Relaxed structures from a DFT study of interstitial S inside the layer in free-standing monolayer 2H-MoS2

They can include metastable forms and reference structures, such as a clean host or a free molecule. Learned potentials proposed many of the starting structures, and made any amorphous part.

A slab (Mo36S73), relaxed in HSE06:
109
Lattice="18.902 0 0 -9.451 16.3696 0 0 0 19" pbc="T T F"
S 0.394 2.046 7.746
S 15.359 2.046 7.745
S 7.876 15.006 7.746
S -1.575 4.833 7.792
S -7.628 15.317 7.791
S 4.478 15.317 7.792
S 3.304 1.846 8.003
S 12.449 1.845 8.003
S 1.675 4.666 8.003
S 14.077 4.666 8.003
S -3.178 7.373 8.039
S 0.028 7.373 8.039
S 6.247 12.586 8.003
S 9.504 12.586 8.003
S -6.23 12.659 8.039
S 3.08 12.659 8.039
S -4.626 15.435 8.039
S 1.477 15.435 8.039
S 6.347 1.829 8.109
S 9.406 1.829 8.109
S 4.774 4.575 8.124
S 10.979 4.575 8.123
S 3.183 7.31 8.109
S 12.57 7.31 8.109
S 7.876 9.948 8.124
S -4.719 10.007 8.092
S -1.575 10.033 8.079
S 1.569 10.007 8.093
S 4.712 9.959 8.109
S 11.04 9.959 8.109
S -3.125 12.717 8.079
S -0.025 12.717 8.079
S -1.575 15.453 8.092
S 7.876 4.56 8.155
S 6.312 7.269 8.156
S 9.44 7.269 8.155
S 17.328 0.909 8.26
Mo -1.574 2.997 9.188
Mo -9.217 16.235 9.188
Mo 6.069 16.235 9.188
Mo 1.707 2.804 9.484
Mo 14.046 2.804 9.484
Mo -3.148 5.509 9.505
Mo -0.002 5.509 9.505
Mo 7.876 13.49 9.484
Mo -7.829 13.618 9.505
Mo 4.679 13.617 9.506
Mo -6.256 16.341 9.505
Mo 3.107 16.341 9.505
Mo 4.768 2.726 9.641
Mo 10.985 2.726 9.64
Mo 3.17 5.494 9.641
Mo 12.583 5.493 9.64
Mo -4.733 8.204 9.641
Mo -1.575 8.211 9.605
Mo 1.583 8.204 9.641
Mo -6.288 10.897 9.641
Mo -3.145 10.916 9.643
Mo -0.005 10.916 9.643
Mo 3.138 10.897 9.641
Mo 6.278 10.878 9.641
Mo 9.474 10.878 9.641
Mo -4.703 13.628 9.605
Mo -1.575 13.636 9.643
Mo 1.553 13.628 9.606
Mo -3.13 16.367 9.641
Mo -0.02 16.366 9.641
Mo 7.876 2.729 9.688
Mo 6.309 5.461 9.704
Mo 9.444 5.461 9.704
Mo 4.727 8.184 9.688
Mo 7.876 8.176 9.704
Mo 11.025 8.184 9.688
S -0.039 1.796 10.735
S 15.792 1.796 10.735
S 7.877 15.506 10.735
S -1.575 4.511 10.997
S -7.907 15.478 10.997
S 4.757 15.479 10.997
S 3.13 1.789 11.096
S 12.623 1.789 11.096
S 1.539 4.544 11.096
S 14.213 4.544 11.096
S -3.137 7.252 11.135
S -0.013 7.252 11.135
S -6.314 12.755 11.135
S 3.164 12.755 11.135
S 6.285 12.765 11.096
S 9.467 12.765 11.096
S -4.752 15.46 11.134
S 1.602 15.46 11.135
S 6.297 1.8 11.217
S 9.455 1.8 11.216
S 4.708 4.536 11.213
S 11.045 4.536 11.212
S 3.132 7.281 11.217
S 12.62 7.281 11.216
S -4.716 10.009 11.199
S -1.575 9.996 11.186
S 1.566 10.009 11.199
S 4.711 10.016 11.217
S 7.876 10.025 11.213
S 11.041 10.016 11.216
S -3.156 12.735 11.186
S 0.006 12.735 11.187
S -1.575 15.449 11.199
S 7.876 4.54 11.255
S 6.295 7.279 11.255
S 9.458 7.279 11.255

A slab (Mo36S73, charge -1, net moment 1 μB), relaxed in HSE06:
109
Lattice="18.902 0 0 -9.451 16.3696 0 0 0 19" pbc="T T F"
S 14.797 2.277 7.37
S 16.462 1.374 7.941
S 12.333 1.84 8.336
S -1.533 4.554 8.309
S 14.045 4.769 8.307
S 8.098 15.243 8.341
S 4.727 15.447 8.325
S 0.224 1.77 8.371
S 1.64 4.531 8.445
S -3.148 7.324 8.395
S 0.032 7.284 8.413
S -1.561 10.012 8.445
S 1.596 9.995 8.448
S -0.001 12.72 8.448
S 3.161 12.709 8.412
S 6.358 12.688 8.443
S 1.518 15.438 8.393
S 3.234 1.79 8.497
S 6.304 1.811 8.526
S 9.363 1.825 8.478
S 4.754 4.535 8.52
S 7.859 4.554 8.536
S 10.953 4.601 8.481
S 3.184 7.265 8.478
S 6.318 7.268 8.526
S 9.442 7.289 8.533
S 12.564 7.346 8.47
S -4.713 10.015 8.48
S 4.755 9.985 8.477
S 7.909 9.984 8.518
S 11.05 9.997 8.521
S -6.248 12.703 8.509
S -3.132 12.723 8.488
S 9.544 12.653 8.493
S -7.758 15.398 8.471
S -4.679 15.437 8.511
S -1.586 15.45 8.484
Mo 13.979 2.86 9.683
Mo -1.457 2.684 9.775
Mo 6.492 16.198 9.774
Mo 12.565 0.03 9.862
Mo 0.007 5.441 9.927
Mo 15.745 5.441 9.852
Mo 4.747 13.645 9.922
Mo -9.367 16.316 9.949
Mo 1.638 2.704 10.004
Mo 10.946 2.742 9.996
Mo 3.16 5.452 10.031
Mo 12.578 5.523 9.99
Mo -4.712 8.187 10.001
Mo -1.555 8.174 9.962
Mo 1.588 8.175 9.994
Mo 4.731 8.185 10.044
Mo -3.121 10.899 10.023
Mo 0.02 10.902 9.996
Mo 3.167 10.913 9.993
Mo 6.318 10.909 10.027
Mo -1.551 13.627 10.025
Mo 1.594 13.638 9.964
Mo 7.962 13.578 10.002
Mo -0.002 16.358 10.007
Mo 4.744 2.717 10.075
Mo 7.857 2.725 10.075
Mo 6.298 5.458 10.082
Mo 9.432 5.473 10.074
Mo 7.879 8.189 10.081
Mo 11.033 8.198 10.072
Mo -6.265 10.898 10.062
Mo 9.489 10.89 10.073
Mo -7.817 13.605 10.051
Mo -4.685 13.62 10.059
Mo -6.246 16.344 10.052
Mo -3.128 16.353 10.065
S 15.676 1.808 11.065
S 12.632 1.838 11.396
S -1.598 4.459 11.386
S 14.195 4.51 11.405
S 4.791 15.53 11.371
S -0.022 1.802 11.46
S 1.541 4.541 11.531
S -3.12 7.198 11.476
S -0.006 7.234 11.507
S -1.54 9.965 11.543
S 1.593 9.999 11.541
S 0.051 12.723 11.542
S 3.19 12.765 11.504
S 6.299 12.765 11.524
S 7.932 15.441 11.493
S 1.64 15.473 11.491
S 3.157 1.801 11.602
S 6.307 1.8 11.628
S 9.454 1.796 11.585
S 4.708 4.549 11.614
S 7.872 4.547 11.63
S 11.044 4.553 11.572
S 3.136 7.276 11.573
S 6.288 7.287 11.62
S 9.457 7.284 11.629
S 12.637 7.281 11.583
S -4.675 9.972 11.581
S 4.723 10.023 11.569
S 7.873 10.019 11.612
S 11.062 9.999 11.627
S -6.254 12.711 11.614
S -3.1 12.703 11.587
S 9.494 12.715 11.604
S -7.85 15.448 11.569
S -4.69 15.435 11.615
S -1.531 15.436 11.585

A slab (Mo36S73, charge +2), relaxed in rev-vdW-DF2:
109
Lattice="19.0201 0 0 -9.5101 16.4719 0 0 0 19" pbc="T T F"
S 3.212 1.83 7.932
S 6.355 1.836 7.924
S 9.495 1.837 7.924
S 12.638 1.83 7.932
S 0.095 1.887 7.927
S 15.754 1.887 7.927
S 1.604 4.614 7.932
S 4.767 4.584 7.928
S 7.925 4.583 7.923
S 11.083 4.585 7.928
S 14.246 4.614 7.932
S -1.585 4.752 7.853
S 3.181 7.333 7.923
S 6.345 7.32 7.923
S 9.505 7.32 7.923
S 12.669 7.333 7.924
S -3.185 7.374 7.925
S 0.015 7.374 7.925
S -4.751 10.07 7.922
S -1.585 10.081 7.922
S 1.581 10.07 7.921
S 4.751 10.053 7.923
S 7.925 10.053 7.928
S 11.099 10.053 7.923
S -6.303 12.775 7.925
S -3.158 12.806 7.922
S -0.012 12.806 7.922
S 3.133 12.775 7.924
S 6.317 12.778 7.931
S 9.533 12.778 7.932
S 7.926 15.449 7.926
S -7.773 15.471 7.854
S -4.703 15.546 7.925
S 1.533 15.546 7.925
S 4.604 15.471 7.853
S -1.585 15.554 7.922
Mo 6.364 0.004 9.497
Mo 9.487 0.004 9.497
S 17.435 0.917 9.501
Mo 1.657 2.788 9.5
Mo 4.781 2.751 9.497
Mo 7.925 2.756 9.496
Mo 11.069 2.751 9.497
Mo 14.193 2.789 9.5
Mo -1.585 3.096 9.501
Mo 3.186 5.513 9.497
Mo 6.347 5.497 9.496
Mo 9.503 5.497 9.496
Mo 12.664 5.513 9.497
Mo -3.174 5.56 9.499
Mo 0.004 5.56 9.499
Mo 4.762 8.233 9.496
Mo 7.925 8.229 9.496
Mo 11.088 8.234 9.496
Mo -1.585 8.267 9.498
Mo 1.599 8.257 9.497
Mo 14.251 8.257 9.497
Mo -3.167 10.985 9.497
Mo -0.003 10.985 9.497
Mo 3.161 10.961 9.497
Mo 6.33 10.959 9.497
Mo 9.52 10.959 9.497
Mo 12.69 10.961 9.497
Mo 7.925 13.645 9.499
Mo -7.869 13.691 9.499
Mo -4.729 13.714 9.498
Mo -1.585 13.725 9.497
Mo 1.559 13.714 9.497
Mo 4.699 13.691 9.498
Mo -9.207 16.299 9.501
Mo 6.038 16.299 9.501
Mo -6.28 16.444 9.499
Mo 3.11 16.444 9.499
S 3.214 1.831 11.066
S 6.356 1.837 11.07
S 9.494 1.837 11.07
S 12.636 1.831 11.066
S 0.095 1.888 11.075
S 15.754 1.887 11.075
S 1.606 4.616 11.066
S 4.769 4.585 11.065
S 7.925 4.583 11.069
S 11.081 4.585 11.066
S 14.244 4.616 11.066
S -1.585 4.754 11.146
S 3.182 7.334 11.07
S 6.345 7.32 11.069
S 9.505 7.32 11.069
S 12.668 7.334 11.07
S -3.185 7.376 11.071
S 0.015 7.376 11.071
S -4.751 10.07 11.073
S -1.585 10.082 11.073
S 1.581 10.07 11.073
S 4.752 10.052 11.07
S 7.925 10.052 11.065
S 11.098 10.052 11.07
S -6.302 12.774 11.071
S -3.158 12.806 11.073
S -0.012 12.806 11.073
S 3.132 12.774 11.071
S 6.317 12.776 11.065
S 9.532 12.776 11.066
S 7.925 15.447 11.074
S -7.772 15.47 11.147
S -4.701 15.545 11.071
S 1.532 15.545 11.071
S 4.602 15.47 11.146
S -1.585 15.554 11.073

A slab (Mo81S163, charge +2), relaxed in r2SCAN+rVV10:
244
Lattice="28.5506 0 0 -14.2753 24.7256 0 0 0 19" pbc="T T F"
S 3.225 1.833 7.948
S 6.379 1.838 7.937
S 9.533 1.837 7.935
S 12.689 1.837 7.934
S 15.846 1.837 7.935
S 19 1.838 7.937
S 22.154 1.832 7.947
S 0.096 1.888 7.941
S 25.282 1.887 7.94
S 1.613 4.624 7.947
S 4.783 4.593 7.943
S 7.947 4.588 7.936
S 11.109 4.586 7.934
S 14.27 4.586 7.934
S 17.432 4.588 7.936
S 20.596 4.593 7.943
S 23.766 4.624 7.947
S -1.585 4.759 7.871
S 6.36 7.336 7.936
S 9.525 7.332 7.934
S 12.689 7.33 7.934
S 15.854 7.332 7.934
S 19.018 7.336 7.937
S -3.192 7.393 7.94
S 0.02 7.394 7.939
S 3.194 7.353 7.937
S 22.184 7.353 7.937
S -4.771 10.103 7.935
S -1.586 10.107 7.934
S 1.598 10.103 7.934
S 4.771 10.085 7.935
S 7.939 10.076 7.934
S 11.106 10.073 7.934
S 14.273 10.073 7.934
S 17.44 10.076 7.934
S 20.608 10.085 7.935
S -6.35 12.829 7.933
S -3.174 12.835 7.933
S 0.002 12.835 7.933
S 3.177 12.829 7.933
S 6.349 12.819 7.934
S 9.519 12.814 7.934
S 12.689 12.812 7.934
S 15.859 12.814 7.934
S 19.03 12.819 7.934
S -7.926 15.561 7.933
S -4.757 15.57 7.932
S -1.586 15.572 7.932
S 1.584 15.569 7.932
S 4.754 15.56 7.933
S 7.927 15.553 7.935
S 11.103 15.551 7.937
S 14.276 15.551 7.936
S 17.451 15.553 7.935
S -9.498 18.291 7.934
S -6.334 18.308 7.933
S -3.169 18.314 7.932
S -0.004 18.314 7.932
S 3.161 18.307 7.933
S 6.325 18.29 7.935
S 9.505 18.284 7.938
S 12.689 18.288 7.944
S 15.874 18.284 7.938
S -11.055 21.013 7.94
S -7.903 21.047 7.934
S 4.73 21.047 7.934
S 7.882 21.012 7.94
S 11.078 21.018 7.948
S 14.301 21.018 7.948
S -4.746 21.058 7.933
S -1.586 21.061 7.932
S 1.573 21.058 7.933
S -12.533 23.721 7.873
S 9.359 23.719 7.872
S 12.689 23.7 7.942
S -9.449 23.795 7.94
S -6.313 23.806 7.935
S -3.163 23.811 7.933
S -0.009 23.811 7.933
S 3.14 23.806 7.935
S 6.276 23.794 7.94
Mo 6.391 0.002 9.495
Mo 9.536 0.003 9.493
Mo 12.689 0.004 9.492
Mo 15.842 0.003 9.493
Mo 18.987 0.001 9.495
S 26.962 0.915 9.507
Mo 1.664 2.793 9.5
Mo 4.799 2.754 9.498
Mo 7.953 2.757 9.494
Mo 11.111 2.755 9.492
Mo 14.268 2.755 9.492
Mo 17.425 2.757 9.494
Mo 20.58 2.753 9.497
Mo 23.716 2.792 9.5
Mo -1.585 3.093 9.501
Mo 3.198 5.527 9.498
Mo 6.366 5.507 9.495
Mo 9.528 5.503 9.493
Mo 12.689 5.501 9.492
Mo 15.851 5.503 9.493
Mo 19.013 5.507 9.495
Mo 22.182 5.526 9.497
Mo -3.179 5.572 9.498
Mo 0.007 5.572 9.498
Mo 7.942 8.248 9.493
Mo 11.107 8.245 9.492
Mo 14.271 8.245 9.492
Mo 17.436 8.248 9.493
Mo -4.782 8.281 9.495
Mo -1.586 8.289 9.495
Mo 1.61 8.282 9.495
Mo 4.777 8.258 9.494
Mo 20.602 8.258 9.494
Mo -6.356 11.005 9.492
Mo -3.177 11.011 9.492
Mo 0.005 11.011 9.492
Mo 3.184 11.005 9.492
Mo 6.354 10.993 9.492
Mo 9.522 10.987 9.492
Mo 12.689 10.985 9.492
Mo 15.856 10.987 9.492
Mo 19.024 10.993 9.492
Mo -4.761 13.743 9.491
Mo -1.586 13.746 9.49
Mo 1.589 13.743 9.491
Mo 4.761 13.735 9.491
Mo 7.933 13.727 9.492
Mo 11.104 13.724 9.493
Mo 14.275 13.725 9.493
Mo 17.445 13.728 9.492
Mo 20.617 13.736 9.491
Mo -9.51 16.467 9.493
Mo -6.341 16.479 9.491
Mo -3.171 16.485 9.49
Mo -0.001 16.485 9.49
Mo 3.168 16.479 9.491
Mo 6.337 16.466 9.493
Mo 9.513 16.461 9.495
Mo 12.689 16.461 9.495
Mo 15.865 16.461 9.494
Mo -11.081 19.191 9.496
Mo -7.915 19.217 9.493
Mo -4.751 19.227 9.491
Mo -1.586 19.23 9.49
Mo 1.578 19.227 9.491
Mo 4.742 19.217 9.493
Mo 7.908 19.191 9.495
Mo 11.088 19.194 9.498
Mo 14.29 19.194 9.498
Mo -12.626 21.935 9.499
Mo 9.453 21.934 9.499
Mo 12.689 21.891 9.501
Mo -9.476 21.956 9.496
Mo -6.324 21.973 9.493
Mo -3.166 21.979 9.491
Mo -0.007 21.978 9.491
Mo 3.151 21.973 9.493
Mo 6.303 21.955 9.496
Mo -13.976 24.555 9.503
Mo 10.801 24.552 9.502
Mo -11.032 24.694 9.499
Mo 7.86 24.693 9.499
S 22.152 1.832 11.05
S 23.765 4.626 11.05
S -3.174 12.837 11.049
S 0.002 12.837 11.049
S -4.756 15.57 11.049
S -1.586 15.573 11.048
S 1.584 15.57 11.049
S -6.332 18.307 11.05
S -3.168 18.314 11.048
S -0.004 18.314 11.048
S 3.159 18.306 11.05
S -4.744 21.057 11.05
S -1.586 21.06 11.049
S 1.572 21.057 11.05
S 3.227 1.833 11.051
S 6.382 1.837 11.054
S 9.535 1.837 11.051
S 12.689 1.836 11.05
S 15.844 1.837 11.051
S 18.997 1.837 11.054
S 0.099 1.889 11.063
S 25.28 1.888 11.063
S 1.614 4.627 11.05
S 4.785 4.595 11.05
S 7.949 4.589 11.052
S 11.11 4.586 11.051
S 14.269 4.586 11.051
S 17.43 4.589 11.052
S 20.594 4.595 11.05
S -1.586 4.763 11.127
S 6.362 7.338 11.052
S 9.526 7.332 11.051
S 12.689 7.33 11.05
S 15.853 7.332 11.051
S 19.017 7.338 11.051
S -3.193 7.397 11.052
S 0.021 7.397 11.053
S 3.195 7.356 11.054
S 22.184 7.356 11.054
S -4.771 10.106 11.051
S -1.586 10.11 11.052
S 1.598 10.106 11.052
S 4.771 10.087 11.051
S 7.939 10.077 11.051
S 11.106 10.072 11.05
S 14.273 10.073 11.05
S 17.439 10.077 11.05
S 20.608 10.087 11.051
S -6.349 12.831 11.05
S 3.177 12.83 11.05
S 6.348 12.819 11.05
S 9.519 12.813 11.051
S 12.689 12.811 11.051
S 15.86 12.813 11.051
S 19.03 12.82 11.05
S 11.102 15.548 11.052
S 14.276 15.548 11.053
S -7.925 15.56 11.05
S 4.752 15.56 11.05
S 7.926 15.551 11.051
S 17.452 15.552 11.051
S -9.495 18.289 11.053
S 6.323 18.289 11.052
S 9.502 18.282 11.054
S 12.689 18.285 11.051
S 15.876 18.282 11.054
S -11.052 21.01 11.053
S -7.9 21.045 11.053
S 4.727 21.045 11.053
S 7.879 21.01 11.053
S 11.076 21.016 11.051
S 14.302 21.016 11.051
S -12.529 23.719 11.129
S 9.356 23.717 11.128
S 12.689 23.697 11.065
S -9.445 23.793 11.053
S -6.31 23.805 11.052
S -3.162 23.81 11.05
S -0.01 23.81 11.05
S 3.138 23.805 11.052
S 6.272 23.793 11.053

A slab (Mo36S73, charge +1, net moment 1 μB), relaxed in rev-vdW-DF2:
109
Lattice="19.0201 0 0 -9.5101 16.4719 0 0 0 19" pbc="T T F"
S 0.295 1.999 7.771
S 15.557 2 7.77
S -1.584 4.838 7.844
S 7.927 15.217 7.77
S -7.696 15.425 7.844
S 4.529 15.425 7.844
S 3.286 1.835 7.993
S 12.568 1.835 7.993
S 1.648 4.671 7.993
S 14.205 4.671 7.993
S -3.191 7.409 8.031
S 0.024 7.409 8.031
S -6.273 12.747 8.031
S 3.106 12.748 8.031
S 6.289 12.71 7.993
S 9.564 12.71 7.993
S -4.666 15.531 8.031
S 1.498 15.531 8.031
S 6.377 1.833 8.065
S 9.476 1.833 8.065
S 4.791 4.595 8.066
S 7.927 4.583 8.087
S 11.063 4.595 8.067
S 3.192 7.35 8.065
S 6.348 7.316 8.087
S 9.505 7.316 8.087
S 12.661 7.35 8.065
S 4.741 10.034 8.065
S 7.926 10.027 8.067
S 11.112 10.033 8.065
S -4.744 10.071 8.066
S -1.584 10.092 8.062
S 1.577 10.071 8.065
S -3.146 12.798 8.062
S -0.021 12.798 8.062
S -1.584 15.546 8.065
S 17.436 0.915 8.769
Mo -1.584 3.061 9.353
Mo -9.234 16.313 9.354
Mo 6.068 16.314 9.353
Mo 1.683 2.801 9.508
Mo 14.17 2.801 9.508
Mo -3.17 5.551 9.545
Mo 0.003 5.551 9.545
Mo 7.926 13.615 9.508
Mo -7.871 13.694 9.545
Mo 4.704 13.694 9.545
Mo -6.285 16.442 9.545
Mo 3.117 16.442 9.545
Mo 6.363 -0.001 9.634
Mo 9.489 -0.001 9.634
Mo 4.79 2.747 9.618
Mo 11.063 2.747 9.618
Mo 3.19 5.518 9.618
Mo 12.663 5.518 9.618
Mo -4.764 8.255 9.634
Mo -1.584 8.264 9.617
Mo 1.597 8.255 9.634
Mo -6.327 10.962 9.634
Mo -3.165 10.983 9.643
Mo -0.002 10.983 9.643
Mo 3.16 10.962 9.634
Mo 6.326 10.951 9.618
Mo 9.527 10.951 9.618
Mo -4.729 13.712 9.617
Mo -1.584 13.722 9.643
Mo 1.562 13.712 9.617
Mo 7.926 2.75 9.652
Mo 6.349 5.494 9.656
Mo 9.504 5.494 9.656
Mo 4.761 8.233 9.652
Mo 7.926 8.227 9.656
Mo 11.092 8.233 9.652
S 0.004 1.832 10.901
S 15.849 1.831 10.901
S 7.926 15.553 10.9
S 3.166 1.819 11.125
S 12.687 1.818 11.125
S -1.584 4.618 11.118
S 1.574 4.576 11.125
S 14.279 4.576 11.125
S 6.334 12.822 11.125
S 9.519 12.821 11.125
S -7.886 15.535 11.119
S 4.719 15.535 11.118
S 6.342 1.828 11.212
S 9.511 1.827 11.212
S 4.75 4.571 11.201
S 7.926 4.575 11.229
S 11.103 4.571 11.201
S -3.169 7.324 11.173
S 0.002 7.324 11.173
S 3.17 7.322 11.212
S 6.342 7.32 11.229
S 9.511 7.32 11.23
S 12.683 7.322 11.212
S -4.75 10.068 11.215
S -1.583 10.065 11.211
S 1.583 10.068 11.214
S 4.754 10.067 11.212
S 7.926 10.073 11.201
S 11.099 10.066 11.212
S -6.335 12.809 11.173
S -3.169 12.811 11.211
S 0.002 12.811 11.211
S 3.168 12.809 11.172
S -4.75 15.555 11.173
S -1.584 15.553 11.215
S 1.583 15.555 11.173

A slab (Mo81S163, charge +1, net moment 1 μB), relaxed in r2SCAN+rVV10:
244
Lattice="28.5506 0 0 -14.2753 24.7256 0 0 0 19" pbc="T T F"
S 0.288 1.998 7.737
S 25.091 1.998 7.737
S 12.69 23.477 7.738
S -1.586 4.852 7.82
S -12.452 23.673 7.82
S 9.281 23.673 7.82
S 3.305 1.839 7.966
S 22.075 1.839 7.966
S 1.66 4.689 7.966
S 23.72 4.689 7.966
S -3.203 7.445 8.021
S 0.031 7.444 8.021
S 11.045 20.944 7.966
S 14.335 20.944 7.966
S -11.015 20.977 8.021
S 7.844 20.977 8.021
S -9.399 23.777 8.021
S 6.227 23.777 8.021
S 6.42 1.836 8.065
S 9.551 1.834 8.12
S 12.69 1.833 8.136
S 15.828 1.834 8.12
S 18.959 1.836 8.065
S 4.818 4.613 8.055
S 7.968 4.593 8.11
S 11.116 4.586 8.138
S 14.264 4.586 8.138
S 17.411 4.593 8.11
S 20.562 4.613 8.055
S 9.533 7.335 8.138
S 12.69 7.331 8.148
S 15.846 7.335 8.138
S 3.214 7.389 8.065
S 6.376 7.35 8.11
S 19.003 7.35 8.11
S 22.165 7.389 8.065
S -4.776 10.13 8.096
S -1.586 10.14 8.082
S 1.605 10.13 8.096
S 4.778 10.101 8.12
S 7.943 10.08 8.138
S 11.108 10.071 8.148
S 14.272 10.071 8.148
S 17.436 10.08 8.138
S 20.601 10.101 8.12
S -6.348 12.838 8.13
S 3.177 12.838 8.13
S 6.347 12.82 8.136
S 9.517 12.806 8.138
S 12.69 12.802 8.138
S 15.862 12.806 8.138
S 19.033 12.82 8.136
S -3.174 12.851 8.124
S 0.003 12.851 8.124
S 7.917 15.537 8.12
S 11.098 15.529 8.11
S 14.282 15.529 8.11
S 17.463 15.537 8.12
S -7.917 15.555 8.13
S -4.752 15.572 8.137
S -1.586 15.577 8.139
S 1.58 15.571 8.137
S 4.746 15.555 8.13
S 9.484 18.248 8.065
S 12.69 18.247 8.055
S 15.896 18.248 8.065
S -9.477 18.271 8.096
S -6.319 18.298 8.124
S -3.164 18.31 8.139
S -0.008 18.31 8.139
S 3.148 18.298 8.124
S 6.306 18.271 8.096
S -7.873 21.029 8.082
S -4.731 21.05 8.124
S 1.56 21.05 8.124
S 4.701 21.029 8.082
S -1.586 21.055 8.137
S -6.286 23.798 8.096
S -3.154 23.805 8.13
S -0.017 23.805 8.13
S 3.115 23.798 8.096
S 26.965 0.916 8.739
Mo -1.586 3.063 9.308
Mo -14.002 24.568 9.308
Mo 10.831 24.567 9.308
Mo 1.689 2.806 9.459
Mo 23.69 2.806 9.459
Mo -3.177 5.567 9.505
Mo 0.006 5.567 9.505
Mo -12.628 21.937 9.505
Mo 9.457 21.937 9.505
Mo 12.69 21.86 9.459
Mo -11.037 24.693 9.505
Mo 7.866 24.693 9.505
Mo 6.389 -0.002 9.62
Mo 18.99 -0.002 9.62
Mo 4.807 2.752 9.585
Mo 20.572 2.752 9.585
Mo 3.201 5.534 9.585
Mo 6.366 5.507 9.649
Mo 19.013 5.507 9.649
Mo 22.179 5.534 9.585
Mo -4.779 8.281 9.62
Mo -1.586 8.287 9.597
Mo 1.608 8.281 9.62
Mo 12.69 16.459 9.649
Mo -11.079 19.193 9.62
Mo 7.908 19.193 9.62
Mo 11.083 19.187 9.585
Mo 14.296 19.187 9.585
Mo -9.477 21.955 9.597
Mo 6.306 21.955 9.597
Mo 9.536 0 9.676
Mo 12.69 0.001 9.693
Mo 15.843 0 9.676
Mo 7.955 2.753 9.658
Mo 11.111 2.751 9.692
Mo 14.268 2.751 9.692
Mo 17.424 2.753 9.658
Mo 9.528 5.5 9.689
Mo 12.69 5.499 9.701
Mo 15.851 5.5 9.689
Mo 7.942 8.248 9.689
Mo 11.107 8.244 9.705
Mo 14.272 8.244 9.705
Mo 17.438 8.248 9.689
Mo 4.776 8.26 9.658
Mo 20.603 8.26 9.658
Mo -6.353 11.005 9.676
Mo -3.175 11.011 9.661
Mo 0.004 11.011 9.661
Mo 3.182 11.005 9.676
Mo 6.353 10.994 9.692
Mo 9.521 10.987 9.701
Mo 12.69 10.985 9.705
Mo 15.858 10.987 9.701
Mo 19.027 10.994 9.692
Mo -7.931 13.736 9.693
Mo -4.759 13.743 9.691
Mo -1.586 13.746 9.689
Mo 1.588 13.743 9.691
Mo 4.76 13.736 9.693
Mo 7.931 13.727 9.692
Mo 11.103 13.724 9.689
Mo 14.276 13.724 9.689
Mo 17.448 13.727 9.692
Mo -9.507 16.468 9.676
Mo -6.339 16.479 9.691
Mo -3.17 16.485 9.699
Mo -0.001 16.485 9.699
Mo 3.168 16.479 9.691
Mo 6.336 16.468 9.676
Mo 9.51 16.46 9.658
Mo 15.869 16.46 9.658
Mo -7.913 19.217 9.661
Mo -4.75 19.226 9.689
Mo -1.586 19.229 9.699
Mo 1.579 19.226 9.689
Mo 4.742 19.217 9.661
Mo -6.324 21.971 9.661
Mo -3.165 21.976 9.691
Mo -0.006 21.976 9.691
Mo 3.152 21.971 9.661
S 0.013 1.839 10.844
S 25.366 1.839 10.844
S 12.69 23.795 10.844
S 3.171 1.822 11.067
S 22.208 1.822 11.067
S -1.586 4.629 11.056
S 1.578 4.582 11.067
S 23.802 4.582 11.067
S -3.175 7.333 11.13
S 0.004 7.333 11.13
S -11.098 21.056 11.13
S 7.927 21.056 11.13
S 11.096 21.068 11.067
S 14.283 21.068 11.067
S -12.646 23.785 11.056
S -9.509 23.809 11.13
S 6.338 23.809 11.13
S 9.474 23.785 11.056
S 6.347 1.83 11.181
S 9.518 1.833 11.235
S 15.862 1.833 11.235
S 19.033 1.83 11.181
S 4.752 4.575 11.16
S 7.928 4.579 11.224
S 17.451 4.579 11.224
S 20.627 4.575 11.16
S 3.173 7.328 11.181
S 6.344 7.323 11.224
S 19.035 7.323 11.224
S 22.207 7.328 11.181
S -4.759 10.076 11.212
S -1.586 10.072 11.199
S 1.588 10.076 11.212
S 4.76 10.073 11.235
S 20.619 10.073 11.234
S -6.345 12.821 11.247
S -3.171 12.819 11.239
S 0 12.819 11.239
S 3.173 12.821 11.247
S -7.93 15.567 11.247
S 4.759 15.567 11.247
S 7.932 15.567 11.235
S 11.105 15.57 11.224
S 14.274 15.57 11.224
S 17.447 15.567 11.235
S -9.514 18.313 11.212
S -6.345 18.316 11.239
S 3.174 18.316 11.239
S 6.343 18.313 11.212
S 9.516 18.314 11.181
S 12.69 18.323 11.16
S 15.864 18.314 11.181
S -7.932 21.063 11.199
S -4.759 21.063 11.239
S 1.588 21.063 11.239
S 4.76 21.063 11.199
S -6.341 23.809 11.212
S -3.171 23.81 11.247
S 0 23.81 11.247
S 3.17 23.809 11.212
S 12.69 1.833 11.252
S 11.103 4.58 11.253
S 14.277 4.58 11.253
S 9.517 7.326 11.253
S 12.69 7.326 11.263
S 15.863 7.326 11.253
S 7.932 10.072 11.253
S 11.104 10.073 11.263
S 14.275 10.073 11.263
S 17.447 10.072 11.253
S 6.346 12.82 11.252
S 9.519 12.82 11.253
S 12.69 12.821 11.253
S 15.86 12.82 11.253
S 19.033 12.82 11.252
S -4.758 15.568 11.253
S -1.586 15.567 11.255
S 1.587 15.568 11.253
S -3.172 18.315 11.255
S 0.001 18.315 11.255
S -1.586 21.063 11.253
